Relaxed point defects in RbYTeSe (R3m)

Each is one defect in a periodic cell, named by the atoms that it adds and removes. Nearby atoms may have rearranged, and its site needn't be the most stable one. Unless it was free, the lattice is the bulk crystal's, which may come from another functional.

Y in place of one Se atom (Rb12Se11Te12Y13, charge +2, atomic moments summing to 0.9 μB), loosely relaxed in r2SCAN:
48
Lattice="-8.7277 2.5195 -8.2452 -2.1819 -8.8182 -8.2452 -10.9097 1.2597 8.2452" pbc="T T T"
Y -11.243 -3.455 -12.444
Y -9.371 -5.407 -10.684
Se -6.703 -6.325 -10.639
Se -8.841 -2.633 -10.631
Se -13.139 -2.476 -10.631
Rb -17.519 -5.013 -8.195
Rb -13.099 -5.038 -8.237
Rb -4.416 -5.032 -8.226
Rb -15.332 -1.271 -8.217
Rb -10.992 -1.301 -8.225
Rb -6.577 -1.287 -8.229
Rb -8.763 2.519 -8.195
Rb -8.574 -4.927 -7.657
Te -4.502 -7.612 -5.668
Te -8.858 -0.069 -5.676
Te -8.774 -7.596 -5.572
Te -15.289 -3.805 -5.63
Te -10.978 -3.775 -5.569
Te -13.176 -0.031 -5.63
Te -19.775 -3.846 -5.49
Te -6.458 -3.713 -5.526
Y -6.441 0.83 -4.213
Y -15.233 -6.314 -3.851
Y -17.391 -2.472 -3.92
Y -11.061 1.188 -3.919
Y -10.948 -6.306 -3.79
Y -6.622 -6.296 -3.813
Y -8.775 -2.56 -3.814
Y -13.133 -2.538 -3.802
Y -4.325 -2.481 -3.783
Y -15.327 1.256 -3.803
Se -10.92 -1.25 -2.385
Se -6.544 -1.293 -2.39
Se -13.103 2.526 -2.385
Se -13.143 -5.039 -2.328
Se -8.762 -5.041 -2.336
Se -15.323 -1.274 -2.348
Se -2.168 -1.239 -2.34
Se -17.494 2.499 -2.325
Rb -12.993 0.064 -0.104
Rb -8.738 0.006 0.009
Rb -4.451 -0.024 0.02
Rb -10.933 -3.828 0.052
Te -13.068 -2.295 2.476
Te -15.072 1.185 2.469
Te -8.768 -2.507 2.616
Te -10.886 1.286 2.635
Y -10.913 -1.2 4.397

Y in place of one Se atom (Rb12Se11Te12Y13, charge +4, atomic moments summing to 0.4 μB), loosely relaxed in r2SCAN:
48
Lattice="-8.7277 2.5195 -8.2452 -2.1819 -8.8182 -8.2452 -10.9097 1.2597 8.2452" pbc="T T T"
Te -13.056 -5.044 -13.668
Y -10.933 -6.298 -12.328
Y -10.845 -3.066 -12.058
Se -13.095 -2.459 -10.58
Se -6.409 -6.299 -10.536
Se -8.673 -2.379 -10.537
Rb -2.199 -8.814 -8.235
Rb -17.503 -5.028 -8.176
Rb -13.125 -4.986 -8.185
Rb -8.718 -5.021 -8.198
Rb -4.323 -4.993 -8.161
Rb -10.902 -1.192 -8.158
Rb -6.499 -1.226 -8.16
Te -13.36 -0.139 -5.768
Te -8.701 -7.553 -5.634
Te -15.348 -3.804 -5.594
Te -6.554 -3.766 -5.577
Te -10.898 -3.737 -5.633
Te -19.681 -3.786 -5.378
Te -8.726 0.051 -5.419
Y -10.897 -6.277 -3.871
Y -11.564 0.894 -3.898
Y -15.117 -6.299 -3.81
Y -6.666 -6.251 -3.776
Y -13.153 -2.651 -3.832
Y -8.759 -2.627 -3.774
Y -4.375 -2.511 -3.793
Y -5.909 0.981 -3.812
Y -15.431 1.293 -3.831
Y -17.349 -2.443 -3.711
Se -10.969 -1.327 -2.368
Se -2.173 -1.242 -2.355
Se -13.191 2.522 -2.369
Se -13.047 -5.057 -2.319
Se -8.776 -5.054 -2.31
Se -6.507 -1.273 -2.334
Se -15.235 -1.224 -2.323
Se -17.459 2.589 -2.317
Rb -12.991 0.072 -0.063
Rb -6.689 -3.848 -0.002
Rb -10.935 -3.808 0.07
Rb -8.711 -0.034 0.06
Rb -4.316 -0.007 0.086
Te -13.059 -2.279 2.511
Te -15.063 1.189 2.509
Te -8.792 -2.549 2.649
Te -10.845 1.316 2.586
Y -10.841 -1.1 4.434

Y in place of one Te atom (Rb12Se12Te11Y13, charge +1, atomic moments summing to 1.3 μB), loosely relaxed in r2SCAN:
48
Lattice="-8.7277 2.5195 -8.2452 -2.1819 -8.8182 -8.2452 -10.9097 1.2597 8.2452" pbc="T T T"
Y -10.876 -3.729 -12.003
Se -13.101 -2.505 -10.65
Se -8.727 -2.471 -10.594
Se -10.948 -6.261 -10.528
Se -6.42 -6.291 -10.408
Rb -17.23 -5.041 -8.525
Rb -13.122 -4.992 -8.216
Rb -8.734 -4.983 -8.183
Rb -15.27 -1.325 -8.205
Rb -10.887 -1.201 -8.238
Y -19.803 -4.875 -5.941
Te -8.703 -7.565 -5.692
Te -4.151 -7.57 -5.688
Te -15.429 -3.775 -5.651
Te -10.916 -3.714 -5.674
Te -6.533 -3.729 -5.696
Te -13.076 -0.001 -5.663
Te -8.581 0.166 -5.615
Y -6.483 -6.284 -3.954
Y -10.902 -6.276 -3.937
Y -15.298 -6.248 -3.862
Y -13.127 -2.5 -3.892
Y -8.717 -2.503 -3.881
Y -4.385 -2.519 -3.907
Y -15.295 1.237 -3.926
Y -10.884 1.268 -3.869
Y -17.523 -2.572 -3.743
Y -6.479 1.2 -3.297
Se -8.693 -5.028 -2.483
Se -2.239 -1.266 -2.493
Se -13.048 2.516 -2.497
Se -13.076 -5.002 -2.448
Se -15.284 -1.253 -2.401
Se -10.91 -1.247 -2.43
Se -17.445 2.549 -2.429
Se -6.536 -1.418 -2.27
Rb -10.895 -3.782 -0.046
Rb -15.183 -3.718 0.03
Rb -17.434 0.025 -0.041
Rb -13.138 0.036 0.01
Rb -8.789 -0.055 0.075
Rb -4.301 -0.04 0.08
Te -8.772 -2.625 2.602
Te -13.064 -2.527 2.586
Te -10.958 1.291 2.578
Te -15.472 1.495 2.666
Y -10.906 -1.251 4.333
Rb -11.128 1.249 7.914

Y in place of one Te atom (Rb12Se12Te11Y13, charge +3, atomic moments summing to 1.2 μB), loosely relaxed in r2SCAN:
48
Lattice="-8.7277 2.5195 -8.2452 -2.1819 -8.8182 -8.2452 -10.9097 1.2597 8.2452" pbc="T T T"
Y -10.205 -5.912 -13.704
Y -11.006 -3.392 -11.789
Se -10.719 -6.2 -10.914
Se -6.452 -6.255 -10.625
Se -8.64 -2.474 -10.628
Se -13.224 -2.43 -10.53
Rb -17.406 -5.047 -8.266
Rb -8.691 -5.028 -8.256
Rb -13.06 -5.031 -8.229
Rb -15.3 -1.287 -8.154
Rb -10.87 -1.192 -8.211
Te -8.666 -7.553 -5.693
Te -4.249 -7.49 -5.66
Te -15.32 -3.766 -5.659
Te -6.547 -3.789 -5.669
Te -10.864 -3.742 -5.698
Te -13.04 0.022 -5.674
Te -8.603 0.034 -5.649
Y -15.219 -6.285 -3.932
Y -10.887 -6.292 -3.945
Y -13.047 -2.527 -3.912
Y -4.373 -2.536 -3.928
Y -15.25 1.287 -3.909
Y -6.597 -6.264 -3.849
Y -8.718 -2.608 -3.845
Y -17.31 -2.444 -3.777
Y -11.005 1.196 -3.821
Y -6.245 0.969 -3.532
Se -2.208 -1.285 -2.505
Se -8.743 -5.066 -2.388
Se -13.051 -5.022 -2.441
Se -10.861 -1.252 -2.407
Se -15.208 -1.231 -2.405
Se -17.414 2.534 -2.438
Se -13.052 2.541 -2.408
Se -6.527 -1.441 -2.285
Rb -10.88 -3.757 -0.022
Rb -15.225 -3.733 -0.022
Rb -17.384 0.001 -0.023
Rb -13.067 0.005 0.006
Rb -8.698 0.006 0.017
Rb -4.274 -0.012 0.037
Te -10.885 1.268 2.54
Te -13.053 -2.565 2.577
Te -8.724 -2.578 2.59
Te -15.287 1.308 2.573
Y -10.862 -1.233 4.311
Rb -11.043 1.184 7.806

Y in place of one Te atom (Rb12Se12Te11Y13, charge +5), loosely relaxed in r2SCAN:
48
Lattice="-8.7277 2.5195 -8.2452 -2.1819 -8.8182 -8.2452 -10.9097 1.2597 8.2452" pbc="T T T"
Y -10.28 -6.036 -13.644
Y -11.099 -3.292 -11.737
Se -10.581 -6.128 -11.008
Se -8.669 -2.519 -10.683
Se -6.491 -6.248 -10.639
Se -13.268 -2.386 -10.525
Rb -17.328 -5.065 -8.362
Rb -13.094 -5 -8.192
Rb -8.684 -5.008 -8.236
Rb -10.871 -1.184 -8.226
Rb -15.319 -1.318 -8.115
Te -8.661 -7.552 -5.724
Te -4.16 -7.489 -5.673
Te -6.541 -3.774 -5.683
Te -10.867 -3.744 -5.708
Te -13.048 0.015 -5.692
Te -15.354 -3.764 -5.633
Te -8.59 0.02 -5.624
Y -10.903 -6.309 -3.959
Y -4.381 -2.533 -3.958
Y -15.209 -6.268 -3.925
Y -6.65 -6.253 -3.869
Y -13.033 -2.537 -3.912
Y -15.252 1.308 -3.925
Y -8.741 -2.671 -3.838
Y -11.073 1.142 -3.836
Y -17.176 -2.366 -3.666
Y -6.208 0.836 -3.378
Se -2.243 -1.287 -2.552
Se -8.748 -5.081 -2.387
Se -13.05 -5.018 -2.445
Se -15.115 -1.169 -2.355
Se -10.839 -1.243 -2.421
Se -17.409 2.528 -2.446
Se -13.018 2.564 -2.447
Se -6.509 -1.524 -2.24
Rb -10.873 -3.69 -0.089
Rb -17.398 -0.004 -0.054
Rb -15.228 -3.725 -0.044
Rb -13.062 0.046 0.028
Rb -8.71 -0.039 0.069
Rb -4.248 -0.02 0.052
Te -10.905 1.273 2.533
Te -13.029 -2.618 2.56
Te -8.74 -2.615 2.604
Te -15.402 1.423 2.59
Y -10.851 -1.218 4.309
Rb -11.054 1.171 7.753

Y in place of one Te atom (Rb12Se12Te11Y13, charge -1), loosely relaxed in r2SCAN:
48
Lattice="-8.7277 2.5195 -8.2452 -2.1819 -8.8182 -8.2452 -10.9097 1.2597 8.2452" pbc="T T T"
Y -11.244 -3.827 -11.808
Se -8.723 -2.717 -10.861
Se -10.964 -6.392 -10.583
Se -6.462 -6.427 -10.551
Se -13.285 -2.465 -10.47
Rb -8.708 -5.102 -8.275
Rb -6.563 -1.285 -8.264
Rb -13.142 -5.091 -8.211
Rb -17.488 -5.044 -8.247
Rb -10.88 -1.283 -8.246
Te -8.731 -7.63 -5.668
Te -10.886 -3.81 -5.706
Te -6.533 -3.802 -5.69
Te -13.107 -0.03 -5.685
Te -8.696 0.062 -5.684
Te -4.381 -7.572 -5.638
Te -15.285 -3.847 -5.64
Te -17.482 -0.173 -5.589
Y -19.628 -2.404 -5.545
Y -15.264 -6.383 -3.858
Y -10.905 -6.347 -3.895
Y -6.613 -6.315 -3.872
Y -4.351 -2.55 -3.873
Y -13.057 -2.545 -3.927
Y -8.674 -2.498 -3.942
Y -10.954 1.253 -3.885
Y -6.519 1.343 -3.887
Y -15.308 1.186 -3.85
Y -17.137 -2.618 -3.581
Se -10.882 -1.223 -2.486
Se -13.069 -5.067 -2.428
Se -8.754 -5.024 -2.431
Se -2.154 -1.305 -2.371
Se -6.55 -1.216 -2.419
Se -17.461 2.501 -2.373
Se -13.114 2.507 -2.378
Se -15.083 -1.237 -2.234
Rb -10.937 -3.558 -0.351
Rb -13.09 -7.53 -0.015
Rb -15.189 -3.861 0.016
Rb -6.667 -3.78 0.028
Rb -8.706 -0.078 0.007
Rb -4.342 -0.084 0.001
Rb -13.024 0.013 0.042
Te -10.884 1.189 2.584
Te -15.281 1.25 2.57
Te -13.082 -2.691 2.651
Y -10.91 -1.289 4.375

Y in place of one Te atom (Rb12Se12Te11Y13, charge +2, atomic moments summing to 0.7 μB), loosely relaxed in r2SCAN:
48
Lattice="-8.7277 2.5195 -8.2452 -2.1819 -8.8182 -8.2452 -10.9097 1.2597 8.2452" pbc="T T T"
Y -8.87 -6.245 -14.053
Y -10.922 -3.654 -11.97
Se -10.908 -6.24 -10.569
Se -13.109 -2.5 -10.64
Se -8.724 -2.453 -10.615
Se -6.535 -6.221 -10.547
Rb -17.255 -5.058 -8.53
Rb -13.128 -4.994 -8.214
Rb -8.742 -4.954 -8.192
Rb -15.276 -1.366 -8.167
Rb -10.871 -1.177 -8.228
Te -4.071 -7.562 -5.697
Te -8.7 -7.548 -5.727
Te -10.922 -3.713 -5.688
Te -6.531 -3.736 -5.705
Te -13.053 0.015 -5.671
Te -15.472 -3.768 -5.641
Te -8.574 0.143 -5.588
Y -6.498 -6.292 -3.968
Y -10.909 -6.278 -3.947
Y -15.296 -6.245 -3.879
Y -8.726 -2.565 -3.871
Y -13.096 -2.49 -3.901
Y -4.391 -2.539 -3.907
Y -15.269 1.281 -3.945
Y -10.883 1.269 -3.864
Y -17.413 -2.402 -3.714
Y -6.523 1.021 -3.174
Se -8.694 -5.062 -2.486
Se -13.098 -4.998 -2.463
Se -2.26 -1.248 -2.504
Se -17.444 2.547 -2.468
Se -13.036 2.532 -2.502
Se -10.898 -1.253 -2.429
Se -15.244 -1.203 -2.384
Se -6.552 -1.547 -2.216
Rb -10.897 -3.834 -0.044
Rb -15.223 -3.747 0.008
Rb -17.437 0.049 -0.039
Rb -13.124 0.041 0.011
Rb -8.811 -0.054 0.087
Rb -4.268 -0.013 0.086
Te -8.771 -2.58 2.586
Te -13.078 -2.532 2.581
Te -10.97 1.306 2.566
Te -15.475 1.488 2.661
Y -10.917 -1.223 4.321
Rb -11.096 1.237 7.892

Y in place of one Te atom (Rb12Se12Te11Y13, charge +4, atomic moments summing to 0.4 μB), loosely relaxed in r2SCAN:
48
Lattice="-8.7277 2.5195 -8.2452 -2.1819 -8.8182 -8.2452 -10.9097 1.2597 8.2452" pbc="T T T"
Y -10.317 -6.018 -13.649
Y -10.958 -3.292 -11.838
Se -10.645 -6.169 -10.974
Se -6.496 -6.259 -10.637
Se -13.182 -2.439 -10.568
Se -8.639 -2.444 -10.629
Rb -17.399 -5.041 -8.29
Rb -13.067 -5.009 -8.229
Rb -8.689 -5.002 -8.244
Rb -10.866 -1.183 -8.221
Rb -15.29 -1.332 -8.142
Te -8.661 -7.548 -5.71
Te -4.219 -7.493 -5.68
Te -6.538 -3.784 -5.664
Te -10.869 -3.736 -5.703
Te -13.05 0.011 -5.686
Te -15.337 -3.765 -5.642
Te -8.586 -0.017 -5.622
Y -10.889 -6.292 -3.953
Y -15.221 -6.272 -3.919
Y -6.62 -6.26 -3.856
Y -13.053 -2.537 -3.906
Y -4.361 -2.534 -3.934
Y -15.253 1.297 -3.919
Y -8.74 -2.663 -3.832
Y -17.294 -2.413 -3.764
Y -11.059 1.141 -3.819
Y -6.226 0.853 -3.435
Se -2.215 -1.271 -2.512
Se -8.735 -5.08 -2.377
Se -13.054 -5.019 -2.446
Se -10.856 -1.264 -2.399
Se -15.196 -1.215 -2.405
Se -17.403 2.541 -2.448
Se -13.035 2.553 -2.425
Se -6.507 -1.496 -2.235
Rb -10.888 -3.789 -0.007
Rb -15.23 -3.723 -0.042
Rb -17.376 0 -0.034
Rb -13.078 0.044 -0.004
Rb -8.714 -0.018 0.049
Rb -4.261 -0.016 0.046
Te -13.059 -2.504 2.549
Te -10.897 1.291 2.534
Te -8.719 -2.572 2.588
Te -15.357 1.372 2.594
Y -10.847 -1.196 4.304
Rb -11.012 1.195 7.785

Y in place of one Rb atom (Rb11Se12Te12Y13, charge +2), relaxed in r2SCAN:
48
Lattice="-8.7277 2.5195 -8.2452 -2.1819 -8.8182 -8.2452 -10.9097 1.2597 8.2452" pbc="T T T"
Y -10.904 -3.779 -12.211
Se -10.905 -6.295 -10.748
Se -6.612 -6.27 -10.678
Se -13.11 -2.578 -10.711
Se -8.735 -2.593 -10.676
Rb -8.797 -5.079 -8.259
Rb -13.067 -5.089 -8.247
Rb -17.286 -5.041 -8.2
Rb -10.962 -1.418 -8.24
Rb -15.301 -1.276 -8.228
Te -4.265 -7.608 -5.917
Te -19.718 -3.822 -5.912
Te -8.724 0.108 -5.92
Te -6.603 -3.813 -5.698
Te -13.097 0 -5.683
Te -8.8 -7.591 -5.578
Te -15.212 -3.818 -5.557
Te -10.976 -3.829 -5.569
Y -10.858 1.29 -3.98
Y -6.546 1.266 -3.967
Y -6.566 -6.326 -3.92
Y -4.515 -2.607 -3.915
Y -17.461 -2.521 -3.912
Y -8.762 -2.523 -3.92
Y -13.081 -2.414 -3.869
Y -15.184 1.222 -3.865
Y -15.279 -6.308 -3.743
Y -10.905 -6.299 -3.733
Se -10.874 -1.201 -2.462
Se -6.605 -1.247 -2.466
Se -13.023 2.521 -2.462
Se -8.679 -5.011 -2.404
Se -15.261 -1.251 -2.4
Se -13.075 -5.275 -1.997
Se -1.949 -1.127 -1.966
Se -17.646 2.645 -2.001
Rb -15.31 -3.672 0.018
Rb -10.831 -3.632 0.042
Rb -17.382 -0.087 0.018
Rb -13.029 0.036 0.017
Rb -8.757 0.045 0
Rb -4.526 0.034 0.006
Te -13.094 -2.429 2.66
Te -8.725 -2.444 2.681
Te -15.196 1.217 2.667
Te -10.898 1.263 2.753
Y -10.92 -1.266 4.499
Y -10.899 1.265 8.047

Y in place of one Rb atom (Rb11Se12Te12Y13, charge +1, atomic moments summing to 0.6 μB), relaxed in r2SCAN:
48
Lattice="-8.7277 2.5195 -8.2452 -2.1819 -8.8182 -8.2452 -10.9097 1.2597 8.2452" pbc="T T T"
Y -10.904 -3.778 -12.204
Se -10.905 -6.295 -10.727
Se -6.61 -6.266 -10.668
Se -13.096 -2.562 -10.683
Se -8.738 -2.587 -10.656
Rb -13.075 -5.086 -8.241
Rb -8.772 -5.066 -8.241
Rb -17.321 -5.025 -8.214
Rb -4.393 -4.962 -8.225
Rb -10.962 -1.391 -8.23
Rb -15.301 -1.271 -8.231
Rb -6.49 -1.334 -8.224
Te -4.281 -7.606 -5.877
Te -19.718 -3.826 -5.882
Te -8.73 0.103 -5.89
Te -6.554 -3.787 -5.664
Te -13.12 0.006 -5.666
Te -8.788 -7.586 -5.587
Te -15.218 -3.812 -5.565
Te -10.964 -3.816 -5.575
Y -10.879 1.288 -3.965
Y -6.543 1.264 -3.957
Y -6.55 -6.317 -3.92
Y -4.413 -2.559 -3.871
Y -17.481 -2.528 -3.924
Y -8.737 -2.518 -3.92
Y -13.091 -2.421 -3.863
Y -10.905 -6.304 -3.759
Y -15.245 1.242 -3.833
Y -15.288 -6.311 -3.749
Se -10.876 -1.206 -2.456
Se -13.032 2.529 -2.45
Se -8.673 -5.004 -2.414
Se -15.269 -1.253 -2.383
Se -6.59 -1.238 -2.446
Se -2.034 -1.17 -2.062
Se -17.6 2.633 -2.058
Se -13.07 -5.286 -2.025
Rb -10.834 -3.669 0.028
Rb -13.036 0.031 0.015
Rb -8.757 0.033 0.001
Rb -4.491 0.032 0.006
Te -13.078 -2.453 2.634
Te -15.205 1.23 2.639
Te -8.73 -2.468 2.668
Te -10.909 1.262 2.741
Y -10.92 -1.261 4.52
Y -10.915 1.223 7.957

One Rb vacancy (Rb22Se23Te23Y23, charge -1), relaxed in r2SCAN:
91
Lattice="-13.0916 2.5195 -8.2452 -10.9097 -11.3377 0 -13.0916 5.039 8.2452" pbc="T T T"
Te -26.154 -7.576 -5.581
Te -21.851 -7.58 -5.575
Te -24 -3.781 -5.602
Te -19.65 -3.788 -5.633
Te -15.27 -3.762 -5.629
Te -17.464 0.005 -5.609
Te -13.094 0.037 -5.575
Y -28.346 -6.308 -3.838
Y -24.005 -6.309 -3.815
Y -19.656 -6.31 -3.84
Y -15.271 -6.294 -3.85
Y -26.184 -2.518 -3.836
Y -21.816 -2.52 -3.835
Y -17.461 -2.523 -3.84
Y -13.087 -2.499 -3.835
Y -19.64 1.269 -3.835
Y -15.271 1.264 -3.815
Y -10.913 1.258 -3.813
Y -6.536 1.259 -3.836
Se -15.262 -8.813 -2.373
Se -13.087 -5.05 -2.362
Se -30.556 -5.032 -2.363
Se -17.451 -5.041 -2.364
Se -28.366 -1.254 -2.362
Se -19.641 -1.252 -2.354
Se -24.001 -1.247 -2.36
Se -21.83 2.536 -2.359
Se -19.616 -8.82 -2.341
Se -26.192 -5.02 -2.337
Se -21.814 -5.026 -2.341
Se -15.285 -1.275 -2.339
Se -10.895 -1.277 -2.33
Se -6.522 -1.258 -2.348
Se -17.477 2.523 -2.334
Se -13.092 2.518 -2.314
Rb -13.016 -7.678 0.031
Rb -8.793 -7.683 0.034
Rb -21.8 -7.558 0.039
Rb -17.423 -7.566 0.031
Rb -32.867 -3.78 0.035
Rb -28.39 -3.771 0.036
Rb -23.996 -3.76 0.038
Rb -19.622 -3.77 0.033
Rb -15.264 -3.802 0.037
Rb -10.908 -3.803 0.045
Rb -6.536 -3.786 0.048
Rb -30.553 0.007 0.037
Rb -26.184 0.031 0.038
Rb -21.827 0.03 0.038
Rb -17.462 -0.001 0.045
Rb -13.088 -0.015 0.042
Rb -8.695 -0.009 0.043
Rb -4.214 0.003 0.036
Rb -19.661 3.795 0.043
Rb -15.286 3.785 0.043
Rb -28.295 3.909 0.039
Rb -24.07 3.912 0.037
Te -23.993 -6.291 2.593
Te -19.62 -6.291 2.601
Te -15.26 -6.307 2.622
Te -30.562 -2.521 2.618
Te -26.197 -2.506 2.592
Te -21.801 -2.509 2.597
Te -17.442 -2.516 2.621
Te -13.085 -2.524 2.622
Te -8.728 -2.517 2.625
Te -23.996 1.29 2.616
Te -19.64 1.26 2.626
Te -15.265 1.257 2.612
Te -10.905 1.255 2.604
Te -6.52 1.251 2.614
Te -21.815 5.039 2.644
Te -17.458 5.052 2.608
Y -26.163 -5.038 4.397
Y -21.826 -5.037 4.396
Y -17.453 -5.043 4.398
Y -24 -1.26 4.382
Y -19.633 -1.259 4.405
Y -15.267 -1.25 4.402
Y -10.909 -1.245 4.4
Y -21.811 2.519 4.419
Y -17.44 2.532 4.39
Y -13.084 2.546 4.398
Y -8.725 2.528 4.38
Se -23.995 -3.763 5.813
Se -15.272 3.783 5.818
Se -10.892 3.781 5.808
Se -19.629 -3.779 5.875
Se -21.814 -0.01 5.892
Se -17.441 0.011 5.888
Se -13.088 0.013 5.876
